Relaxed point defects in Li3Ga4AsTe6 (R3)

Each is one defect in a periodic cell, named by the atoms that it adds and removes. Nearby atoms may have rearranged, and its site needn't be the most stable one. Unless it was free, the lattice is the bulk crystal's, which may come from another functional.

One interstitial Te atom (As4Ga16Li12Te25, charge -1, atomic moments summing to 0.6 μB), loosely relaxed in r2SCAN:
57
Lattice="-5.6811 -9.84 0 5.6811 -9.84 0 0 -6.56 14.2324" pbc="T T T"
Li 1.891 -8.643 -0.001
Ga -5.577 -9.956 0.283
Te -0.72 -15.557 2.49
Te -1.566 -11.267 2.544
Te 2.511 -12.565 2.563
Te -2.34 -7.076 2.631
Te 0.854 -4.21 2.585
As 0.021 -19.7 2.732
Te 1.633 -8.388 2.679
Ga -3.254 -9.409 3.379
Ga -1.556 -17.858 3.451
Li 1.725 -14.958 3.533
Ga 4.957 -12.143 3.466
Li -2.34 -13.664 3.565
Ga 0.055 -6.483 3.624
Li 0.819 -10.749 3.705
Te -3.243 -9.407 5.96
Te -1.656 -17.826 6.083
Te 4.918 -12.209 6.092
As -0.007 -6.502 6.071
Te 1.605 -14.917 6.239
Te -2.332 -13.678 6.284
Te 0.741 -10.873 6.417
Ga -0.82 -8.751 6.792
Ga -3.359 -15.988 6.957
Ga 4.1 -14.56 6.974
Li 0.835 -17.352 7.063
Li -3.962 -11.723 7.119
Li 3.289 -10.344 7.262
Ga -0.013 -13.219 7.511
Te -1.459 -8.17 9.213
Te -3.484 -16.233 9.574
Te 4.065 -14.262 9.598
Te 0.935 -17.448 9.792
Te -3.814 -11.694 9.832
Te -1.977 -19.941 9.963
As 0.025 -13.608 9.954
Te 0.342 -10.124 10.173
Ga -1.007 -15.838 10.403
Li -4.788 -14.06 10.547
Ga 2.403 -12.338 10.462
Ga -1.43 -11.802 10.848
Ga 0.358 -19.755 10.951
Li 2.115 -15.43 11.274
Li 0.247 -7.544 11.263
Te -0.602 -15.692 13.096
Te 2.569 -12.777 13.136
Te 3.56 -17.171 13.173
Te 0.817 -24.112 13.306
As 0.159 -19.81 13.429
Te -3.908 -18.214 13.392
Te -1.623 -11.571 13.473
Ga -0.697 -22.097 14.074
Ga -1.398 -17.949 14.14
Li 0.897 -10.83 14.069
Ga 2.524 -19.401 14.173
Li -2.363 -14 14.226

One interstitial As atom (As5Ga16Li12Te24, charge +1), loosely relaxed in r2SCAN:
57
Lattice="-5.6811 -9.84 0 5.6811 -9.84 0 0 -6.56 14.2324" pbc="T T T"
Ga 2.354 -12.729 0.021
Li 1.68 -8.55 0.012
Li -2.537 -7.317 0.022
Ga 5.578 -9.889 0.151
Te -0.846 -15.474 2.521
Te -1.707 -11.129 2.539
As -0.138 -19.637 2.612
Te 2.364 -12.484 2.652
Te 1.497 -8.345 2.721
Te -2.447 -6.907 2.656
Te 0.778 -4.14 2.667
Ga -3.444 -9.262 3.167
Ga -1.676 -17.793 3.389
Ga 4.845 -12.067 3.447
Li 1.567 -14.868 3.596
Li -2.409 -13.539 3.573
Ga -0.03 -6.421 3.637
Li 0.655 -10.662 3.786
Te -3.44 -9.323 5.752
Te -1.704 -17.743 6.036
Te 4.909 -12.092 6.095
As 0.007 -6.267 6.124
Te 1.63 -15.075 6.298
Te -2.288 -13.574 6.284
Te 0.907 -11.021 6.554
Ga -1.205 -8.284 6.564
Ga -3.254 -15.883 7.006
Ga 4.056 -14.4 6.988
Li 0.706 -17.439 7.161
Li -3.905 -11.616 7.193
Li 3.386 -10.211 7.235
Ga 0.068 -13.356 7.472
As -1.07 -10.135 8.033
Te -3.181 -15.92 9.635
Te 4.115 -14.616 9.611
Te 0.821 -17.516 9.841
Te -2.166 -20.348 9.879
Te -3.894 -11.604 9.939
As 0.07 -13.252 9.964
Te -0.371 -9.205 10.313
Li 3.394 -17.081 10.555
Ga -0.718 -15.528 10.592
Li -4.827 -14.017 10.616
Ga 2.475 -12.802 10.633
Li -3.527 -18.278 10.784
Ga 0.116 -19.76 11.047
Ga -1.476 -11.491 10.998
Te -0.781 -15.597 13.215
Te 0.678 -24.022 13.319
Te 3.277 -17.048 13.276
Te 2.42 -12.72 13.253
Te -4.084 -18.227 13.412
As -0.017 -19.75 13.499
Te -1.735 -11.448 13.583
Ga -0.831 -22.038 14.129
Ga -1.589 -17.9 14.155
Li 0.788 -10.793 14.206

One interstitial As atom (As5Ga16Li12Te24, charge +3), relaxed in r2SCAN:
57
Lattice="-5.6811 -9.84 0 5.6811 -9.84 0 0 -6.56 14.2324" pbc="T T T"
Li 1.719 -8.391 0.023
Li -2.509 -7.116 0.01
Li 0.72 -4.109 0.032
Ga -0.031 -19.69 0.428
Te -0.731 -15.593 2.494
Te 2.471 -12.546 2.524
Te -1.757 -11.243 2.512
Te 1.55 -8.44 2.71
Te -2.411 -6.984 2.698
Te 0.836 -4.295 2.708
As -0.017 -19.694 2.86
Ga -1.666 -17.864 3.458
Ga 4.928 -12.204 3.459
Ga -3.28 -9.308 3.468
Li 1.656 -14.884 3.614
Li -2.337 -13.68 3.587
Li 0.691 -10.809 3.606
Ga -0.006 -6.576 3.7
Te -1.666 -17.784 6.097
Te 4.892 -12.243 6.093
Te -3.243 -9.322 6.104
As -0.014 -6.569 6.206
Te 1.584 -14.91 6.343
Te -2.348 -13.616 6.317
Te 0.726 -10.85 6.328
Ga -3.339 -15.943 6.916
Ga 4.113 -14.598 6.907
Ga -0.801 -8.816 6.917
Li -4.016 -11.684 7.048
Li 3.247 -10.343 7.006
Li 0.767 -17.317 7.105
Ga -0.005 -13.123 7.427
Te -3.287 -15.877 9.684
Te 4.041 -14.617 9.67
Te -3.938 -11.37 9.742
Te 3.516 -10.58 9.697
Te -0.618 -8.908 9.67
Te 0.532 -17.368 9.805
As -0.003 -13.097 9.905
Li 3.044 -17.044 10.48
Li -4.828 -13.718 10.459
Li 1.988 -8.619 10.5
Ga -0.801 -15.331 10.715
Ga 2.374 -12.695 10.686
Ga -1.524 -11.258 10.703
Ga 0.014 -19.671 10.984
As 0.014 -6.548 11.334
Te 0.652 -24.026 13.301
Te -4.117 -18.106 13.316
Te 3.37 -16.913 13.325
Te -0.765 -15.456 13.307
Te 2.367 -12.556 13.277
Te -1.68 -11.288 13.295
As -0.022 -19.683 13.434
Ga -0.887 -21.95 14.126
Ga -1.554 -17.795 14.135
Ga 2.381 -19.266 14.152

One interstitial As atom (As5Ga16Li12Te24, charge -1), loosely relaxed in r2SCAN:
57
Lattice="-5.6811 -9.84 0 5.6811 -9.84 0 0 -6.56 14.2324" pbc="T T T"
Ga 5.511 -9.635 0.022
Li 0.713 -4.14 0.043
Li -2.61 -7.082 0.095
As 0.029 -18.529 2.217
Te -0.995 -15.092 2.433
Te 2.574 -12.747 2.534
Te -1.33 -11.273 2.565
Te 1.435 -8.425 2.658
Te 0.756 -4.592 2.712
Te -2.578 -7.256 2.837
Ga -1.874 -17.441 3.209
Ga 5.027 -12.465 3.521
Li 1.492 -15.04 3.551
Li -2.641 -13.369 3.588
Li 1.087 -10.853 3.683
Ga -2.995 -9.695 3.783
As 0.321 -20.132 3.946
Ga -0.2 -6.761 3.857
Te -1.744 -17.722 5.889
Te 4.887 -12.547 6.196
Te 1.533 -15.037 6.295
Te -2.358 -13.562 6.285
Te 0.933 -10.919 6.385
Te -2.929 -9.372 6.398
As 0.016 -6.653 6.362
Li 0.722 -17.493 6.983
Ga -3.286 -15.911 6.975
Li 3.509 -10.365 6.986
Ga 4.019 -14.783 7.125
Li -4.068 -11.682 7.128
Ga -0.538 -8.922 7.235
Ga 0.022 -13.177 7.379
Te -3.271 -15.896 9.631
Te 0.655 -17.386 9.724
Te 3.959 -14.634 9.746
Te 3.386 -10.392 9.742
Te -4.03 -11.517 9.809
As -0.018 -13.139 9.86
Te -0.595 -8.966 9.859
Li -4.918 -13.927 10.45
Li 3.171 -17.061 10.564
Ga -0.847 -15.398 10.56
Ga 2.38 -12.681 10.56
Ga -1.547 -11.285 10.626
Li 1.872 -8.435 10.825
Ga -0.001 -19.638 10.919
Te 0.671 -23.765 13.118
Te 3.177 -16.898 13.238
Te -0.881 -15.423 13.199
Te 2.374 -12.539 13.184
Te -1.706 -11.273 13.265
As -0.039 -19.588 13.38
Te -4.129 -18.106 13.53
Ga -0.861 -21.848 14.05
Ga 2.375 -19.209 14.139
Ga -1.596 -17.757 14.176
Li 1.595 -14.927 14.185

One interstitial As atom (As5Ga16Li12Te24, charge -3), loosely relaxed in r2SCAN:
57
Lattice="-5.6811 -9.84 0 5.6811 -9.84 0 0 -6.56 14.2324" pbc="T T T"
Li 1.707 -8.376 0.067
Li -2.378 -6.98 0.091
Ga 0.003 -19.618 0.238
Te 2.354 -12.496 2.54
Te 0.464 -4.243 2.46
Te -0.683 -15.484 2.596
Te -1.721 -11.153 2.573
As -0.052 -19.618 2.713
Te 1.558 -8.226 2.766
Te -2.393 -6.939 2.784
Li -2.662 -13.666 2.939
Ga 4.81 -12.059 3.448
Ga -1.607 -17.799 3.508
Ga -3.352 -9.283 3.461
Li 0.72 -10.633 3.626
Li 1.663 -14.825 3.809
Ga -0.01 -6.416 3.952
Te -2.366 -13.826 5.505
Te -1.658 -17.743 6.127
Te 4.761 -12.184 6.075
Te -3.407 -9.438 6.053
Te 0.97 -10.902 6.29
As -0.051 -6.693 6.36
Te 1.619 -14.973 6.52
Li -3.986 -12.02 6.728
Ga -3.393 -15.785 6.764
Ga 4.212 -14.629 6.982
Li 0.77 -17.396 7.276
Li 3.334 -10.22 7.336
Ga -1.302 -10.316 7.396
Ga 0.368 -13.027 7.837
As -1.984 -12.536 8.243
Te -2.982 -15.751 9.507
Te 4.433 -14.544 9.641
Te -0.865 -8.895 9.578
Te 1.197 -21.165 9.826
Te 0.796 -17.352 9.976
Te 3.101 -10.221 10.05
As 0.492 -13.004 10.307
Ga -1.799 -11.259 10.375
Li 3.331 -16.803 10.599
Ga -0.558 -15.224 10.582
Li -4.542 -13.856 10.582
Li 1.522 -8.119 10.585
Ga 2.821 -12.785 10.759
Ga -0.231 -19.497 11.069
Te -1.789 -11.22 13.095
Te 0.865 -23.948 13.332
Te -4.084 -18.116 13.345
Te 3.339 -16.849 13.338
Te -0.762 -15.42 13.257
Te 2.664 -12.593 13.396
As -0.043 -19.576 13.527
Li 0.725 -10.764 13.963
Ga 2.382 -19.171 14.122
Ga -0.609 -21.948 14.228
Ga -1.599 -17.727 14.183

One interstitial As atom (As5Ga16Li12Te24, charge +2, atomic moments summing to 0.6 μB), loosely relaxed in r2SCAN:
57
Lattice="-5.6811 -9.84 0 5.6811 -9.84 0 0 -6.56 14.2324" pbc="T T T"
Ga -0.865 -15.279 0.05
Li 1.736 -8.328 0.042
Li -2.386 -6.955 0.029
Ga -0.066 -19.525 0.415
Te 2.459 -12.556 2.459
Te -1.79 -11.219 2.464
Te -0.851 -15.445 2.667
Te 1.561 -8.394 2.731
Te -2.4 -6.969 2.705
Te 0.779 -4.271 2.667
As -0.053 -19.652 2.847
Ga 4.884 -12.171 3.439
Ga -3.318 -9.293 3.424
Ga -1.66 -17.807 3.511
Li 0.681 -10.809 3.478
Li 1.644 -14.87 3.594
Li -2.483 -13.555 3.694
Ga -0.011 -6.549 3.742
Te -3.237 -9.392 6.04
Te 4.875 -12.299 6.068
Te -1.669 -17.825 6.15
Te 0.76 -10.969 6.174
As -0.031 -6.634 6.234
Te 1.598 -15.009 6.317
Te -2.374 -13.656 6.405
Ga -3.365 -15.998 6.95
Ga -0.782 -8.966 6.851
Ga 4.107 -14.641 6.96
Li 3.226 -10.41 7.015
Li 0.798 -17.407 7.141
Li -4.062 -11.705 7.067
Ga 0.044 -13.195 7.39
Te -0.738 -9.082 9.499
Te -3.254 -15.941 9.718
Te 4.08 -14.611 9.671
Te 3.452 -10.537 9.715
Te 0.65 -17.431 9.846
Te -4.062 -11.578 9.763
As 0.032 -13.16 9.87
Li 3.206 -17.07 10.464
Ga -1.578 -11.346 10.531
Li 1.775 -8.696 10.479
Ga -0.738 -15.395 10.675
Ga 2.414 -12.724 10.67
Li -4.857 -13.837 10.795
Ga 0.004 -19.729 10.965
As 0.218 -6.568 11.366
Te -1.658 -11.182 13.155
Te -4.113 -17.99 13.335
Te 3.385 -16.813 13.278
Te -0.743 -15.391 13.276
Te 2.422 -12.505 13.282
As -0.011 -19.628 13.425
Te 0.733 -23.795 13.552
Ga 2.414 -19.17 14.076
Ga -1.517 -17.726 14.095
Li 0.728 -10.616 14.191

One interstitial Ga atom (As4Ga17Li12Te24, charge +3), relaxed in r2SCAN:
57
Lattice="-5.6811 -9.84 0 5.6811 -9.84 0 0 -6.56 14.2324" pbc="T T T"
Ga 2.219 -12.617 0.041
Li 1.567 -8.271 0.084
Li -2.368 -7.134 0.07
Li 0.8 -4.313 0.13
Ga 0.02 -19.471 0.447
Te -1.736 -11.189 2.527
Te -0.853 -15.461 2.56
Te 2.412 -12.558 2.608
Te -2.371 -6.966 2.721
Te 1.552 -8.384 2.765
Te 0.759 -4.243 2.761
As -0.062 -19.604 2.869
Ga -1.666 -17.767 3.517
Li 1.601 -14.936 3.547
Ga 4.883 -12.109 3.491
Ga -3.321 -9.268 3.453
Li -2.438 -13.573 3.604
Li 0.691 -10.754 3.671
Ga -0.001 -6.527 3.803
Te -1.663 -17.729 6.132
Te 4.859 -12.16 6.106
Te -3.259 -9.309 6.093
Te 1.578 -14.872 6.237
Te -2.388 -13.563 6.297
As 0.001 -6.459 6.282
Te 0.751 -10.798 6.389
Ga -0.799 -8.739 6.711
Ga -3.281 -15.896 7.035
Ga 4.052 -14.492 6.977
Li 0.786 -17.258 7.096
Li -4.052 -11.657 7.113
Li 3.276 -10.258 7.108
Ga -0.033 -13.146 7.366
Te 4.067 -14.537 9.615
Te -3.218 -15.919 9.674
Te -0.562 -9.159 9.686
Te -2.278 -20.231 9.799
Te 0.799 -17.485 9.797
As 0.064 -13.241 9.842
Te -4.103 -11.709 9.814
Ga -1.607 -11.515 10.433
Li 3.293 -16.936 10.46
Ga -0.756 -15.509 10.496
Ga 2.452 -12.7 10.55
Li -4.89 -14.097 10.692
Li 1.947 -8.434 10.782
Ga 0.044 -19.724 10.912
Ga -0.661 -8.814 12.269
Te -0.766 -15.511 13.147
Te 2.452 -12.612 13.179
Te -1.686 -11.1 13.161
Te 0.775 -23.894 13.394
As -0.044 -19.717 13.399
Te 3.365 -16.896 13.351
Te -4.145 -18.161 13.652
Ga -0.846 -21.981 14.191
Ga -1.388 -17.791 14.172

Te in place of one Li atom (As4Ga16Li11Te25, charge +1), loosely relaxed in r2SCAN:
56
Lattice="-5.6811 -9.84 0 5.6811 -9.84 0 0 -6.56 14.2324" pbc="T T T"
Li -2.304 -6.969 0.108
Li 0.628 -4.29 0.148
Te 0.903 -7.695 0.222
Ga -5.637 -9.905 0.279
Te 2.507 -12.671 2.519
Te -1.624 -11.216 2.508
Te -0.79 -15.505 2.556
As 0.047 -19.731 2.76
Te -2.353 -7.043 2.77
Te 0.804 -4.295 2.81
Te 1.605 -8.378 2.958
Ga -1.456 -17.861 3.457
Ga 4.899 -12.158 3.508
Ga -3.262 -9.385 3.487
Li 1.653 -14.965 3.607
Li -2.371 -13.576 3.565
Li 0.804 -10.907 3.568
Ga -0.05 -6.507 3.934
Te -1.656 -17.784 6.079
Te 4.865 -12.221 6.137
Te -3.219 -9.368 6.11
Te -2.341 -13.589 6.247
Te 1.593 -14.945 6.305
Te 0.78 -10.837 6.269
As -0.021 -6.557 6.375
Ga -3.29 -15.907 6.969
Ga 4.075 -14.558 7.049
Ga -0.793 -8.873 7.025
Li 0.797 -17.356 7.147
Li -4.032 -11.709 7.109
Li 3.264 -10.311 7.131
Ga 0.017 -13.121 7.351
Te -3.212 -15.948 9.585
Te 4.058 -14.546 9.69
Te -0.781 -8.961 9.653
As -0.004 -13.139 9.833
Te -4.085 -11.697 9.804
Te 3.342 -10.332 9.837
Te 0.839 -17.456 9.857
Ga -0.759 -15.468 10.402
Ga 2.403 -12.693 10.454
Ga -1.6 -11.289 10.528
Li -4.839 -14.089 10.733
Li 1.661 -8.422 10.704
Li 3.32 -16.926 10.775
Ga 0.042 -19.742 10.936
Te -1.291 -15.647 12.999
Te 2.562 -12.291 13.111
Te -1.702 -11.222 13.152
As 0.076 -19.727 13.424
Te -4.156 -18.33 13.416
Te 0.852 -24.012 13.452
Te 3.371 -16.801 13.457
Ga 2.471 -19.138 14.115
Ga -1.648 -18.057 14.128
Ga -0.626 -22.039 14.176

Te in place of one Li atom (As4Ga16Li11Te25, charge +3), relaxed in r2SCAN:
56
Lattice="-5.6811 -9.84 0 5.6811 -9.84 0 0 -6.56 14.2324" pbc="T T T"
Te 1.657 -8.431 0.018
Li -2.441 -6.89 0.052
Li 0.709 -4.218 0.131
Ga -5.515 -9.837 0.374
Te -0.793 -15.493 2.577
Te 2.474 -12.612 2.564
Te -1.634 -11.222 2.583
Te -2.349 -7.037 2.713
As 0.049 -19.71 2.815
Te 0.797 -4.279 2.771
Te 1.649 -8.384 3.001
Ga -1.428 -17.833 3.532
Ga 4.905 -12.156 3.515
Ga -3.245 -9.352 3.524
Li 1.673 -14.961 3.599
Li -2.404 -13.595 3.596
Li 0.771 -10.871 3.643
Ga -0.083 -6.468 3.888
Te -1.685 -17.787 6.135
Te 4.848 -12.213 6.128
Te -3.228 -9.345 6.129
Te 1.556 -14.952 6.284
Te -2.38 -13.566 6.258
Te 0.791 -10.831 6.32
As -0.018 -6.562 6.338
Ga -3.301 -15.88 6.981
Ga 4.048 -14.567 6.966
Ga -0.795 -8.865 7.013
Li -4.058 -11.684 7.122
Li 0.78 -17.345 7.156
Li 3.264 -10.329 7.211
Ga -0.015 -13.123 7.322
Te -3.267 -15.922 9.617
Te 4.058 -14.514 9.616
Te -0.808 -8.929 9.651
As -0.056 -13.122 9.815
Te -4.106 -11.667 9.83
Te 0.741 -17.434 9.868
Te 3.276 -10.328 9.96
Ga -0.826 -15.427 10.414
Ga 2.348 -12.729 10.366
Li 3.231 -16.861 10.545
Ga -1.621 -11.25 10.511
Li -4.88 -14.058 10.665
Li 1.609 -8.38 10.69
Ga 0.016 -19.731 10.936
Te -1.12 -15.534 13.112
Te 2.501 -12.469 13.102
Te -1.63 -11.146 13.163
Te 3.504 -17.029 13.3
Te 0.783 -23.999 13.377
As -0.003 -19.709 13.425
Te -4.08 -18.26 13.411
Ga -0.665 -22.008 14.217
Ga 2.342 -19.303 14.212
Ga -1.612 -17.957 14.224

Te in place of one Li atom (As4Ga16Li11Te25, charge -1), loosely relaxed in r2SCAN:
56
Lattice="-5.6811 -9.84 0 5.6811 -9.84 0 0 -6.56 14.2324" pbc="T T T"
Ga -5.563 -9.954 0.186
Te 2.222 -8.95 1.614
Te -0.983 -15.517 2.428
Te 2.497 -12.813 2.509
Te -1.506 -11.232 2.467
Te -2.706 -6.932 2.628
As 0.171 -19.784 2.667
Te 0.73 -4.307 2.712
Ga -1.489 -17.992 3.184
Ga 4.908 -12.148 3.404
Li 0.963 -10.805 3.405
Ga -3.158 -9.405 3.376
Li -2.451 -13.557 3.538
Li 1.324 -14.946 3.663
Ga -0.552 -6.232 3.912
Te 1.025 -8.164 3.967
Te -1.585 -17.76 5.92
Te -3.171 -9.34 6.008
Te 4.879 -12.152 6.065
Te -2.323 -13.579 6.233
Te 1.589 -14.87 6.346
Te 0.753 -10.879 6.267
As -0.132 -6.383 6.409
Ga -3.283 -15.917 6.908
Li 0.829 -17.346 7.048
Ga -0.764 -8.804 6.961
Li -4.006 -11.668 7.073
Li 3.266 -10.238 7.076
Ga 4.036 -14.404 7.156
Ga -0.004 -13.089 7.445
Te -3.226 -15.881 9.573
Te -0.83 -8.917 9.622
Te 3.977 -14.365 9.743
Te 0.741 -17.395 9.758
Te -4.106 -11.635 9.791
Te 3.303 -10.245 9.795
As -0.039 -13.104 9.897
Ga -1.615 -11.264 10.541
Li 3.225 -16.822 10.582
Ga -0.811 -15.423 10.581
Ga 2.329 -12.521 10.633
Li 1.617 -8.345 10.641
Li -4.879 -14.045 10.662
Ga 0.002 -19.664 10.89
Te -0.61 -15.559 13.189
Te 2.436 -12.793 13.193
Te -1.617 -11.3 13.174
Te -3.983 -18.297 13.333
Te 3.453 -17.02 13.284
Te 0.8 -24.02 13.363
As 0.033 -19.739 13.364
Ga -0.833 -22.028 14.031
Ga 2.44 -19.299 14.103
Ga -1.5 -17.853 14.057
Li -2.338 -13.722 14.164
Li 0.852 -10.862 14.211

Te in place of one Li atom (As4Ga16Li11Te25, charge -3), loosely relaxed in r2SCAN:
56
Lattice="-5.6811 -9.84 0 5.6811 -9.84 0 0 -6.56 14.2324" pbc="T T T"
Ga -1.404 -11.774 0.155
Ga -5.268 -9.848 0.338
Li -2.808 -6.039 0.274
Te -0.692 -15.64 2.431
Te 2.553 -12.629 2.599
Te 1.721 -8.267 2.592
Te -2.239 -7.212 2.728
Te 0.774 -4.345 2.694
As 0.135 -19.717 2.829
Te -1.673 -11.481 2.831
Li 0.843 -10.675 3.382
Ga -1.505 -17.874 3.48
Li 1.753 -15.06 3.502
Ga 4.973 -12.158 3.482
Li -2.395 -13.915 3.578
Ga -3.208 -9.498 3.605
Ga 0.105 -6.64 3.83
Te 4.952 -12.245 6.15
Te 0.815 -10.734 6.149
Te -1.593 -17.819 6.151
Te 1.615 -14.927 6.229
Te -2.355 -13.649 6.237
Te -3.203 -9.293 6.239
As 0.013 -6.556 6.303
Ga -3.276 -15.975 7.022
Ga 4.105 -14.576 7.052
Ga -0.741 -8.824 7.077
Ga 0.053 -13.023 7.227
Li -3.958 -11.7 7.191
Li 3.291 -10.364 7.176
Li 0.789 -17.271 7.343
Te -3.297 -15.976 9.615
Te 3.951 -14.568 9.683
As -0.053 -13.075 9.665
Te -0.828 -8.938 9.681
Te 1.536 -21.487 9.878
Te 3.281 -10.415 9.88
Te 0.652 -17.431 10.075
Ga -0.897 -15.285 10.525
Ga 2.253 -12.717 10.625
Ga -1.639 -11.331 10.624
Li -4.923 -14.093 10.696
Li 1.64 -8.474 10.757
Li 3.227 -16.927 10.966
Ga -0.104 -19.792 11.181
Te -1.284 -14.332 12.827
Te -1.651 -10.602 13.143
Te 2.075 -13.092 13.196
Te 0.98 -23.954 13.402
Te -3.827 -18.271 13.478
As -0.044 -20.23 13.592
Te 3.767 -16.485 13.631
Ga -1.09 -22.433 13.925
Te 0.43 -16.678 13.86
Ga 2.239 -18.597 14.2
Li 0.843 -10.861 14.156

Te in place of one Li atom (As4Ga16Li11Te25, charge +2, atomic moments summing to 0.6 μB), relaxed in r2SCAN:
56
Lattice="-5.6811 -9.84 0 5.6811 -9.84 0 0 -6.56 14.2324" pbc="T T T"
Li -2.448 -6.982 0.052
Li 0.692 -4.193 0.128
Te 2.168 -8.346 0.223
Ga -5.55 -9.867 0.325
Te 2.474 -12.616 2.52
Te -0.851 -15.527 2.552
Te -1.676 -11.211 2.557
Te -2.392 -7.014 2.731
As -0.003 -19.701 2.787
Te 0.785 -4.298 2.777
Te 1.542 -8.429 3.126
Ga 4.901 -12.159 3.49
Ga -3.289 -9.346 3.498
Ga -1.535 -17.855 3.565
Li 1.607 -14.941 3.574
Li -2.402 -13.59 3.581
Li 0.724 -10.946 3.645
Ga -0.114 -6.476 3.916
Te 4.854 -12.21 6.107
Te -3.232 -9.355 6.112
Te -1.621 -17.763 6.188
Te 1.565 -14.939 6.27
Te -2.381 -13.584 6.258
Te 0.78 -10.866 6.308
As -0.029 -6.553 6.364
Ga -3.296 -15.901 7.015
Ga 4.049 -14.547 6.991
Ga -0.793 -8.88 6.996
Li -4.056 -11.691 7.116
Li 3.261 -10.313 7.145
Li 0.836 -17.328 7.178
Ga -0.025 -13.144 7.35
Te -3.282 -15.899 9.65
Te 4.023 -14.48 9.632
Te -0.811 -8.949 9.631
Te 1.56 -21.495 9.819
As -0.07 -13.138 9.83
Te 0.717 -17.421 9.872
Te 3.283 -10.292 9.863
Ga 2.325 -12.663 10.382
Li 3.224 -16.865 10.483
Ga -0.846 -15.432 10.521
Ga -1.629 -11.27 10.52
Li -4.906 -14.038 10.676
Li 1.605 -8.383 10.69
Ga -0.005 -19.718 10.933
Te 2.486 -12.392 13.082
Te 3.559 -17.118 13.193
Te -0.94 -15.503 13.185
Te -1.639 -11.239 13.169
Te 0.763 -23.997 13.379
As 0.008 -19.696 13.42
Te -4.045 -18.249 13.403
Ga -0.705 -21.988 14.178
Ga 2.372 -19.318 14.155
Ga -1.569 -17.887 14.178

Te in place of one Li atom (As4Ga16Li11Te25, charge -2, atomic moments summing to 0.6 μB), loosely relaxed in r2SCAN:
56
Lattice="-5.6811 -9.84 0 5.6811 -9.84 0 0 -6.56 14.2324" pbc="T T T"
Ga -1.496 -11.739 0.214
Ga -5.39 -9.918 0.347
Li -2.776 -6.283 0.293
Te -0.683 -15.639 2.463
Te 2.504 -12.643 2.573
Te 1.708 -8.265 2.6
Te 0.739 -4.348 2.709
As 0.084 -19.728 2.832
Te -2.247 -7.228 2.77
Te -1.706 -11.502 2.868
Li 0.814 -10.67 3.365
Ga -1.532 -17.879 3.497
Li 1.765 -15.066 3.529
Ga 4.925 -12.165 3.478
Li -2.428 -13.938 3.597
Ga -3.248 -9.51 3.608
Ga 0.105 -6.642 3.854
Te 4.917 -12.233 6.135
Te 0.802 -10.74 6.145
Te -1.608 -17.808 6.162
Te -3.223 -9.303 6.241
Te 1.597 -14.922 6.251
Te -2.367 -13.637 6.257
As 0.011 -6.549 6.319
Ga -3.276 -15.961 7.043
Ga 4.095 -14.563 7.035
Ga -0.754 -8.823 7.047
Ga 0.04 -13.015 7.23
Li -3.993 -11.703 7.178
Li 3.272 -10.35 7.169
Li 0.781 -17.273 7.327
Te -3.279 -15.919 9.641
Te 3.985 -14.505 9.663
As -0.02 -12.999 9.678
Te -0.79 -8.863 9.668
Te 1.561 -21.429 9.874
Te 3.307 -10.345 9.872
Te 0.675 -17.357 10.052
Ga -0.866 -15.213 10.472
Ga -1.607 -11.214 10.549
Ga 2.317 -12.656 10.622
Li -4.913 -14.03 10.692
Li 1.678 -8.416 10.768
Li 3.244 -16.854 10.866
Ga -0.072 -19.708 11.131
Te -1.112 -14.456 12.907
Te 2.25 -13.032 13.205
Te -1.613 -10.845 13.153
Te 0.923 -24.045 13.398
Te -3.89 -18.302 13.486
As -0.008 -20.1 13.566
Te 3.657 -16.652 13.559
Te 0.33 -16.656 13.866
Ga -0.962 -22.354 13.987
Ga 2.3 -18.869 14.135
Li 0.88 -10.912 14.197

Te in place of one Ga atom (As4Ga15Li12Te25, charge +3), relaxed in r2SCAN:
56
Lattice="-5.6811 -9.84 0 5.6811 -9.84 0 0 -6.56 14.2324" pbc="T T T"
Ga -1.491 -11.48 0.059
Li -2.119 -6.924 0.063
Li 0.688 -4.248 0.171
Te -0.065 -19.687 0.275
Li 1.426 -7.762 0.367
Te -0.723 -15.578 2.521
Te 2.493 -12.581 2.51
Te -1.592 -11.284 2.637
Te -2.26 -7.05 2.734
Te 0.845 -4.354 2.802
As 0.082 -19.695 2.942
Te 1.559 -8.424 2.864
Ga -1.64 -17.817 3.51
Li 1.73 -14.953 3.549
Ga 4.929 -12.253 3.487
Ga -3.134 -9.351 3.542
Li -2.324 -13.696 3.611
Li 0.838 -10.84 3.693
Ga 0.043 -6.582 3.959
Te -1.626 -17.776 6.119
Te 4.881 -12.199 6.106
Te -3.22 -9.372 6.145
Te 1.582 -14.856 6.248
Te -2.362 -13.601 6.288
Te 0.748 -10.82 6.362
As -0.012 -6.541 6.405
Li 0.831 -17.279 6.957
Ga -3.279 -15.922 7.016
Ga 4.063 -14.543 7.015
Li 3.257 -10.302 7.056
Ga -0.794 -8.831 7.072
Li -4.039 -11.722 7.163
Ga -0.018 -13.106 7.385
Te 0.765 -17.53 9.625
Te -3.201 -15.954 9.665
Te 3.97 -14.541 9.66
Te -0.862 -8.911 9.713
Te 3.295 -10.328 9.761
As -0.018 -13.127 9.872
Te -4.11 -11.741 9.905
Ga -0.711 -15.491 10.323
Ga 2.382 -12.647 10.484
Ga -1.611 -11.271 10.545
Li -4.937 -14.165 10.587
Li 1.631 -8.443 10.611
Li 3.109 -16.888 10.669
Ga -0.036 -19.728 10.839
Te -0.435 -15.858 13.085
Te 2.465 -12.407 13.129
Te -1.685 -10.987 13.185
Te 0.988 -23.88 13.333
Te 2.322 -16.61 13.338
As -0.05 -19.825 13.352
Te -3.977 -18.321 13.404
Ga 2.184 -19.177 14.148
Ga -0.815 -22.034 14.16
